Relaxed surfaces of MgPdAg4Zn4 (R-3m)

Miller indices refer to the conventional cell with roughly a = 4.4 Å, c = 27.1 Å. A slab's termination, or an adsorbate's site, needn't be the most stable one. Unless it was free, the lattice is the bulk crystal's, which may come from another functional.

A (1 0 -1 10) slab (16 Ag, 4 Mg, 4 Pd and 16 Zn atoms), relaxed in RPBE with the first 20 atoms held:
40
Lattice="4.5547 0 0 0 16.1353 0 0 0 21.3924" pbc="T T F"
Zn 0 0.114 9.5
Ag 2.277 1.716 9.516
Zn 0 3.342 9.499
Ag 2.277 14.646 9.486
Pd 2.277 4.917 9.553
Zn 0 6.492 9.607
Ag 2.277 8.118 9.59
Zn 0 9.72 9.606
Ag 2.277 11.324 9.62
Mg 0 12.985 9.553
Mg 2.277 0.064 11.839
Ag 0 1.725 11.773
Zn 2.277 3.329 11.786
Ag 0 4.931 11.802
Zn 2.277 6.557 11.785
Pd 0 8.131 11.839
Zn 2.277 9.706 11.894
Ag 0 11.332 11.876
Zn 2.277 12.934 11.892
Ag 0 14.538 11.906
Zn 2.277 0.292 7.119
Mg 2.277 9.738 7.111
Zn 2.277 3.266 7.246
Ag 0 11.432 7.175
Zn 2.277 12.971 7.231
Ag 0 14.71 7.209
Ag 0 4.882 7.262
Zn 2.277 6.442 7.317
Ag 0 8.01 7.315
Pd 0 1.746 7.441
Pd 2.277 11.303 13.951
Ag 2.277 5.039 14.077
Zn 0 6.606 14.076
Ag 2.277 8.166 14.13
Zn 0 9.783 14.147
Zn 0 0.078 14.162
Ag 2.277 1.617 14.217
Ag 2.277 14.474 14.183
Mg 0 3.311 14.282
Zn 0 12.756 14.274

A (1 0 -1 10) slab (16 Ag, 4 Mg, 4 Pd and 16 Zn atoms), relaxed in RPBE with the first 20 atoms held:
40
Lattice="4.5547 0 0 0 16.1353 0 0 0 21.3924" pbc="T T F"
Zn 2.277 0.292 5.869
Mg 2.277 9.738 5.861
Ag 0 11.432 5.925
Zn 2.277 3.266 5.996
Ag 0 4.882 6.012
Zn 2.277 12.971 5.981
Ag 0 14.71 5.959
Zn 2.277 6.442 6.067
Ag 0 8.01 6.065
Pd 0 1.746 6.191
Zn 0 0.114 8.25
Zn 0 3.342 8.249
Ag 2.277 14.646 8.236
Ag 2.277 1.716 8.266
Pd 2.277 4.917 8.303
Ag 2.277 8.118 8.34
Mg 0 12.985 8.303
Zn 0 6.492 8.357
Zn 0 9.72 8.356
Ag 2.277 11.324 8.37
Ag 0 1.802 10.494
Ag 0 4.918 10.55
Zn 2.277 6.558 10.549
Pd 0 8.1 10.47
Zn 2.277 3.362 10.638
Zn 2.277 9.601 10.642
Ag 0 11.282 10.568
Zn 2.277 12.943 10.589
Mg 2.277 0.087 10.663
Ag 0 14.518 10.711
Pd 2.277 11.27 12.634
Zn 0 6.649 12.81
Zn 0 0.129 12.894
Ag 2.277 5.08 12.873
Zn 0 9.747 12.86
Ag 2.277 14.426 12.913
Ag 2.277 1.647 13.036
Ag 2.277 8.163 12.951
Zn 0 12.68 12.995
Mg 0 3.334 13.056

A (1 0 -1 10) slab with H added as an adsorbate (32 Ag, 1 H, 8 Mg, 8 Pd and 32 Zn atoms), relaxed in RPBE with the first 40 atoms held:
81
Lattice="9.1095 0 0 0 16.1353 0 0 0 21.3924" pbc="T T F"
Zn 2.277 0.292 5.869
Zn 6.832 0.292 5.869
Mg 2.277 9.738 5.861
Mg 6.832 9.738 5.861
Ag 0 11.432 5.925
Ag 4.555 11.432 5.925
Zn 2.277 3.266 5.996
Zn 6.832 3.266 5.996
Ag 0 4.882 6.012
Ag 4.555 4.882 6.012
Zn 2.277 12.971 5.981
Zn 6.832 12.971 5.981
Ag 0 14.71 5.959
Ag 4.555 14.71 5.959
Zn 2.277 6.442 6.067
Zn 6.832 6.442 6.067
Ag 0 8.01 6.065
Ag 4.555 8.01 6.065
Pd 0 1.746 6.191
Pd 4.555 1.746 6.191
Zn 0 0.114 8.25
Zn 4.555 0.114 8.25
Zn 0 3.342 8.249
Zn 4.555 3.342 8.249
Ag 2.277 14.646 8.236
Ag 6.832 14.646 8.236
Ag 2.277 1.716 8.266
Ag 6.832 1.716 8.266
Pd 2.277 4.917 8.303
Pd 6.832 4.917 8.303
Ag 2.277 8.118 8.34
Ag 6.832 8.118 8.34
Mg 0 12.985 8.303
Mg 4.555 12.985 8.303
Zn 0 6.492 8.357
Zn 4.555 6.492 8.357
Zn 0 9.72 8.356
Zn 4.555 9.72 8.356
Ag 2.277 11.324 8.37
Ag 6.832 11.324 8.37
Ag 4.562 1.798 10.499
Ag 9.105 1.797 10.497
Ag 0.019 4.891 10.528
Ag 4.515 4.896 10.526
Zn 6.817 6.517 10.538
Pd 4.542 8.105 10.518
Pd 9.092 8.107 10.496
Zn 6.829 3.376 10.595
Zn 2.263 6.579 10.556
Zn 2.262 9.59 10.61
Zn 6.823 9.6 10.649
Ag 4.53 11.293 10.565
Ag 9.101 11.282 10.557
Zn 6.826 12.976 10.579
Ag 0.009 14.574 10.625
Ag 4.541 14.57 10.635
Mg 2.276 0.108 10.671
Mg 6.835 0.099 10.674
Zn 2.274 3.323 10.709
Zn 2.268 12.935 10.663
Pd 6.852 11.314 12.618
Pd 2.305 11.182 12.703
Zn 0.018 6.584 12.793
Zn 4.61 6.572 12.817
Zn 9.044 9.749 12.839
Zn 4.661 9.75 12.809
Zn 4.605 0.093 12.91
Zn 9.073 0.092 12.9
Ag 6.857 4.992 12.881
Ag 2.299 5.123 12.895
Ag 6.872 8.092 12.926
Zn 4.551 12.729 12.944
Zn 0.029 12.766 12.909
Ag 6.83 14.449 12.917
Ag 2.291 14.478 12.942
Ag 6.844 1.733 12.999
Ag 2.349 8.139 12.977
Ag 2.287 1.532 13.126
Mg 0.079 3.334 13.067
Mg 4.509 3.336 13.067
H 1.622 9.903 13.724

A (1 0 -1 10) slab with H added as an adsorbate (32 Ag, 1 H, 8 Mg, 8 Pd and 32 Zn atoms), relaxed in RPBE with the first 40 atoms held:
81
Lattice="9.1095 0 0 0 16.1353 0 0 0 21.3924" pbc="T T F"
Zn 2.277 0.292 5.869
Zn 6.832 0.292 5.869
Mg 2.277 9.738 5.861
Mg 6.832 9.738 5.861
Ag 0 11.432 5.925
Ag 4.555 11.432 5.925
Zn 2.277 3.266 5.996
Zn 6.832 3.266 5.996
Ag 0 4.882 6.012
Ag 4.555 4.882 6.012
Zn 2.277 12.971 5.981
Zn 6.832 12.971 5.981
Ag 0 14.71 5.959
Ag 4.555 14.71 5.959
Zn 2.277 6.442 6.067
Zn 6.832 6.442 6.067
Ag 0 8.01 6.065
Ag 4.555 8.01 6.065
Pd 0 1.746 6.191
Pd 4.555 1.746 6.191
Zn 0 0.114 8.25
Zn 4.555 0.114 8.25
Zn 0 3.342 8.249
Zn 4.555 3.342 8.249
Ag 2.277 14.646 8.236
Ag 6.832 14.646 8.236
Ag 2.277 1.716 8.266
Ag 6.832 1.716 8.266
Pd 2.277 4.917 8.303
Pd 6.832 4.917 8.303
Ag 2.277 8.118 8.34
Ag 6.832 8.118 8.34
Mg 0 12.985 8.303
Mg 4.555 12.985 8.303
Zn 0 6.492 8.357
Zn 4.555 6.492 8.357
Zn 0 9.72 8.356
Zn 4.555 9.72 8.356
Ag 2.277 11.324 8.37
Ag 6.832 11.324 8.37
Ag 4.557 1.814 10.511
Ag 9.107 1.814 10.511
Zn 2.277 3.369 10.522
Pd 4.566 8.088 10.466
Pd 9.099 8.088 10.466
Zn 6.832 3.384 10.588
Ag 0.028 4.905 10.581
Ag 4.527 4.905 10.581
Zn 6.832 6.519 10.563
Zn 2.277 6.564 10.557
Zn 6.832 9.594 10.628
Ag 0.013 11.286 10.552
Ag 4.542 11.286 10.552
Zn 2.277 12.981 10.614
Zn 6.832 12.968 10.574
Ag 0.012 14.585 10.638
Ag 4.543 14.585 10.638
Mg 6.832 0.109 10.695
Zn 2.277 9.568 10.661
Mg 2.277 0.167 10.77
Pd 2.277 11.269 12.625
Pd 6.832 11.273 12.607
Zn 4.581 6.62 12.818
Zn 9.083 6.62 12.818
Zn 0.001 9.753 12.83
Zn 4.553 9.753 12.83
Zn 4.634 0.094 12.91
Zn 9.031 0.094 12.91
Ag 6.832 4.981 12.914
Ag 2.277 5.158 12.921
Ag 6.832 8.143 12.922
Zn 0.005 12.721 12.93
Zn 4.55 12.721 12.93
Ag 6.832 14.421 12.907
Ag 6.832 1.778 13.034
Ag 2.277 8.161 12.999
Ag 2.277 14.451 12.965
Mg 0.121 3.275 13.05
Mg 4.434 3.275 13.05
Ag 2.277 1.326 13.451
H 2.277 3.308 13.689

A (1 0 -1 10) slab with H added as an adsorbate (32 Ag, 1 H, 8 Mg, 8 Pd and 32 Zn atoms), relaxed in RPBE with the first 40 atoms held:
81
Lattice="9.1095 0 0 0 16.1353 0 0 0 21.3924" pbc="T T F"
Zn 2.277 0.292 5.869
Zn 6.832 0.292 5.869
Mg 2.277 9.738 5.861
Mg 6.832 9.738 5.861
Ag 0 11.432 5.925
Ag 4.555 11.432 5.925
Zn 2.277 3.266 5.996
Zn 6.832 3.266 5.996
Ag 0 4.882 6.012
Ag 4.555 4.882 6.012
Zn 2.277 12.971 5.981
Zn 6.832 12.971 5.981
Ag 0 14.71 5.959
Ag 4.555 14.71 5.959
Zn 2.277 6.442 6.067
Zn 6.832 6.442 6.067
Ag 0 8.01 6.065
Ag 4.555 8.01 6.065
Pd 0 1.746 6.191
Pd 4.555 1.746 6.191
Zn 0 0.114 8.25
Zn 4.555 0.114 8.25
Zn 0 3.342 8.249
Zn 4.555 3.342 8.249
Ag 2.277 14.646 8.236
Ag 6.832 14.646 8.236
Ag 2.277 1.716 8.266
Ag 6.832 1.716 8.266
Pd 2.277 4.917 8.303
Pd 6.832 4.917 8.303
Ag 2.277 8.118 8.34
Ag 6.832 8.118 8.34
Mg 0 12.985 8.303
Mg 4.555 12.985 8.303
Zn 0 6.492 8.357
Zn 4.555 6.492 8.357
Zn 0 9.72 8.356
Zn 4.555 9.72 8.356
Ag 2.277 11.324 8.37
Ag 6.832 11.324 8.37
Ag 4.547 1.793 10.496
Ag 9.086 1.8 10.498
Ag 0.017 4.904 10.54
Ag 4.522 4.903 10.542
Zn 6.826 6.53 10.544
Zn 2.269 6.572 10.531
Pd 4.543 8.08 10.466
Pd 9.104 8.086 10.47
Zn 2.266 12.986 10.545
Zn 6.819 3.381 10.598
Zn 6.816 9.587 10.624
Ag 4.518 11.287 10.571
Ag 9.105 11.303 10.565
Zn 6.809 12.946 10.608
Mg 2.259 0.089 10.679
Mg 6.818 0.077 10.676
Zn 2.267 3.334 10.669
Zn 2.264 9.625 10.69
Ag 4.54 14.528 10.73
Ag 9.096 14.515 10.707
Pd 6.823 11.219 12.635
Pd 2.29 11.389 12.697
Zn 4.545 6.608 12.806
Zn 9.072 6.611 12.804
Zn 4.528 9.746 12.835
Zn 9.094 9.715 12.803
Zn 4.616 0.119 12.925
Zn 9.044 0.122 12.893
Ag 6.814 5.014 12.879
Ag 2.258 5.126 12.868
Ag 6.8 8.128 12.926
Ag 6.853 14.442 12.949
Ag 6.822 1.761 12.985
Ag 2.258 8.166 12.966
Zn 4.643 12.696 12.962
Zn 8.992 12.672 13.007
Ag 2.318 14.481 12.957
Mg 0.067 3.324 13.06
Mg 4.458 3.319 13.06
Ag 2.266 1.473 13.158
H 1.608 12.678 13.727

A (1 0 -1 10) slab (32 Ag, 8 Mg, 8 Pd and 32 Zn atoms), relaxed in RPBE with the first 40 atoms held:
80
Lattice="9.1095 0 0 0 16.1353 0 0 0 21.3924" pbc="T T F"
Zn 2.277 0.292 5.869
Zn 6.832 0.292 5.869
Mg 2.277 9.738 5.861
Mg 6.832 9.738 5.861
Ag 0 11.432 5.925
Ag 4.555 11.432 5.925
Zn 2.277 3.266 5.996
Zn 6.832 3.266 5.996
Ag 0 4.882 6.012
Ag 4.555 4.882 6.012
Zn 2.277 12.971 5.981
Zn 6.832 12.971 5.981
Ag 0 14.71 5.959
Ag 4.555 14.71 5.959
Zn 2.277 6.442 6.067
Zn 6.832 6.442 6.067
Ag 0 8.01 6.065
Ag 4.555 8.01 6.065
Pd 0 1.746 6.191
Pd 4.555 1.746 6.191
Zn 0 0.114 8.25
Zn 4.555 0.114 8.25
Zn 0 3.342 8.249
Zn 4.555 3.342 8.249
Ag 2.277 14.646 8.236
Ag 6.832 14.646 8.236
Ag 2.277 1.716 8.266
Ag 6.832 1.716 8.266
Pd 2.277 4.917 8.303
Pd 6.832 4.917 8.303
Ag 2.277 8.118 8.34
Ag 6.832 8.118 8.34
Mg 0 12.985 8.303
Mg 4.555 12.985 8.303
Zn 0 6.492 8.357
Zn 4.555 6.492 8.357
Zn 0 9.72 8.356
Zn 4.555 9.72 8.356
Ag 2.277 11.324 8.37
Ag 6.832 11.324 8.37
Ag 0.002 1.805 10.503
Ag 4.565 1.806 10.505
Ag 0.017 4.908 10.54
Ag 4.55 4.907 10.537
Zn 6.835 6.538 10.547
Zn 2.282 6.556 10.536
Pd -0.001 8.088 10.478
Pd 4.56 8.09 10.481
Zn 6.839 3.372 10.622
Zn 2.28 9.593 10.639
Zn 6.835 9.594 10.64
Ag 0.006 11.287 10.559
Ag 4.558 11.287 10.558
Zn 2.282 12.965 10.603
Zn 6.838 12.962 10.594
Mg 2.285 0.106 10.677
Mg 6.837 0.096 10.677
Zn 2.283 3.35 10.662
Ag 0.007 14.558 10.657
Ag 4.56 14.555 10.66
Pd 2.289 11.269 12.627
Pd 6.845 11.273 12.625
Zn 0.006 6.607 12.823
Zn 4.58 6.601 12.819
Zn 0.011 9.761 12.844
Zn 4.573 9.765 12.848
Zn 4.597 0.099 12.913
Zn 9.092 0.102 12.911
Ag 6.847 5.038 12.888
Ag 2.29 5.109 12.875
Ag 6.847 8.145 12.938
Ag 6.844 14.441 12.925
Ag 2.289 14.461 12.93
Ag 6.844 1.704 13.023
Ag 2.295 8.163 12.95
Zn 0.015 12.719 12.955
Zn 4.564 12.716 12.956
Ag 2.291 1.554 13.119
Mg 0.058 3.338 13.073
Mg 4.523 3.342 13.075

A (1 0 -1 10) slab with CO added as an adsorbate (32 Ag, 1 C, 8 Mg, 1 O, 8 Pd and 32 Zn atoms), relaxed in RPBE with the first 40 atoms held:
82
Lattice="9.1095 0 0 0 16.1353 0 0 0 21.3924" pbc="T T F"
Zn 2.277 0.292 5.869
Zn 6.832 0.292 5.869
Mg 2.277 9.738 5.861
Mg 6.832 9.738 5.861
Ag 0 11.432 5.925
Ag 4.555 11.432 5.925
Zn 2.277 3.266 5.996
Zn 6.832 3.266 5.996
Ag 0 4.882 6.012
Ag 4.555 4.882 6.012
Zn 2.277 12.971 5.981
Zn 6.832 12.971 5.981
Ag 0 14.71 5.959
Ag 4.555 14.71 5.959
Zn 2.277 6.442 6.067
Zn 6.832 6.442 6.067
Ag 0 8.01 6.065
Ag 4.555 8.01 6.065
Pd 0 1.746 6.191
Pd 4.555 1.746 6.191
Zn 0 0.114 8.25
Zn 4.555 0.114 8.25
Zn 0 3.342 8.249
Zn 4.555 3.342 8.249
Ag 2.277 14.646 8.236
Ag 6.832 14.646 8.236
Ag 2.277 1.716 8.266
Ag 6.832 1.716 8.266
Pd 2.277 4.917 8.303
Pd 6.832 4.917 8.303
Ag 2.277 8.118 8.34
Ag 6.832 8.118 8.34
Mg 0 12.985 8.303
Mg 4.555 12.985 8.303
Zn 0 6.492 8.357
Zn 4.555 6.492 8.357
Zn 0 9.72 8.356
Zn 4.555 9.72 8.356
Ag 2.277 11.324 8.37
Ag 6.832 11.324 8.37
Ag 4.564 1.798 10.503
Ag 9.108 1.798 10.502
Ag 4.565 4.9 10.531
Ag 9.107 4.9 10.531
Zn 2.28 6.524 10.521
Zn 6.835 6.549 10.543
Pd 0.026 8.086 10.473
Pd 4.534 8.086 10.473
Zn 2.281 3.361 10.63
Zn 6.836 3.355 10.631
Zn 6.835 9.576 10.646
Ag 0.021 11.288 10.579
Ag 4.539 11.288 10.58
Zn 6.835 12.973 10.606
Ag 0.027 14.566 10.633
Ag 4.536 14.567 10.632
Mg 2.281 0.118 10.655
Mg 6.836 0.089 10.66
Zn 2.28 9.66 10.679
Zn 2.281 12.902 10.673
Pd 6.838 11.268 12.611
Zn 0.003 6.568 12.815
Zn 4.567 6.569 12.815
Zn 4.612 9.689 12.776
Zn 9.067 9.691 12.775
Zn 0.001 0.113 12.907
Zn 4.566 0.111 12.908
Ag 2.284 5.047 12.881
Ag 6.839 5.041 12.877
Ag 2.285 8.083 12.864
Pd 2.285 11.245 12.918
Zn 4.622 12.799 12.88
Zn 9.056 12.797 12.88
Ag 2.283 14.529 12.899
Ag 6.838 14.509 12.945
Ag 6.838 1.645 13.031
Ag 6.84 8.096 12.961
Ag 2.284 1.643 13.051
Mg 0.01 3.334 13.068
Mg 4.558 3.335 13.069
C 2.292 11.292 14.859
O 2.293 11.282 16.014

A (1 0 -1 10) slab with CO added as an adsorbate (32 Ag, 1 C, 8 Mg, 1 O, 8 Pd and 32 Zn atoms), relaxed in RPBE with the first 40 atoms held:
82
Lattice="9.1095 0 0 0 16.1353 0 0 0 21.3924" pbc="T T F"
Zn 2.277 0.292 5.869
Zn 6.832 0.292 5.869
Mg 2.277 9.738 5.861
Mg 6.832 9.738 5.861
Ag 0 11.432 5.925
Ag 4.555 11.432 5.925
Zn 2.277 3.266 5.996
Zn 6.832 3.266 5.996
Ag 0 4.882 6.012
Ag 4.555 4.882 6.012
Zn 2.277 12.971 5.981
Zn 6.832 12.971 5.981
Ag 0 14.71 5.959
Ag 4.555 14.71 5.959
Zn 2.277 6.442 6.067
Zn 6.832 6.442 6.067
Ag 0 8.01 6.065
Ag 4.555 8.01 6.065
Pd 0 1.746 6.191
Pd 4.555 1.746 6.191
Zn 0 0.114 8.25
Zn 4.555 0.114 8.25
Zn 0 3.342 8.249
Zn 4.555 3.342 8.249
Ag 2.277 14.646 8.236
Ag 6.832 14.646 8.236
Ag 2.277 1.716 8.266
Ag 6.832 1.716 8.266
Pd 2.277 4.917 8.303
Pd 6.832 4.917 8.303
Ag 2.277 8.118 8.34
Ag 6.832 8.118 8.34
Mg 0 12.985 8.303
Mg 4.555 12.985 8.303
Zn 0 6.492 8.357
Zn 4.555 6.492 8.357
Zn 0 9.72 8.356
Zn 4.555 9.72 8.356
Ag 2.277 11.324 8.37
Ag 6.832 11.324 8.37
Ag 4.549 1.788 10.508
Ag 9.105 1.822 10.549
Ag 4.553 4.928 10.543
Zn 2.268 6.569 10.528
Zn 6.832 6.574 10.524
Pd 4.551 8.098 10.467
Pd 9.106 8.107 10.469
Mg 2.262 0.074 10.641
Mg 6.836 0.074 10.634
Zn 2.283 3.367 10.639
Ag 9.1 4.905 10.574
Zn 2.274 9.602 10.639
Zn 6.827 9.603 10.639
Ag 4.55 11.282 10.565
Ag 9.105 11.292 10.559
Zn 2.278 12.954 10.588
Zn 6.821 12.955 10.59
Ag 4.549 14.547 10.648
Zn 6.815 3.358 10.66
Ag 9.105 14.523 10.684
Pd 2.272 11.279 12.631
Pd 6.822 11.281 12.631
Ag 2.295 5.111 12.843
Ag 6.798 5.134 12.842
Zn 9.104 6.648 12.796
Zn 4.542 6.668 12.835
Zn 4.538 0.049 12.912
Zn 0.002 0.081 12.9
Zn 4.546 9.771 12.866
Zn 9.101 9.78 12.862
Ag 2.265 14.44 12.919
Ag 6.829 14.449 12.921
Ag 2.291 1.621 12.99
Ag 6.803 1.576 13.001
Mg 4.56 3.345 13.046
Ag 2.265 8.184 12.955
Ag 6.827 8.189 12.958
Zn 4.548 12.73 12.954
Zn 9.101 12.707 12.979
Mg 9.089 3.348 13.083
C 9.082 3.642 15.342
O 9.079 3.8 16.477
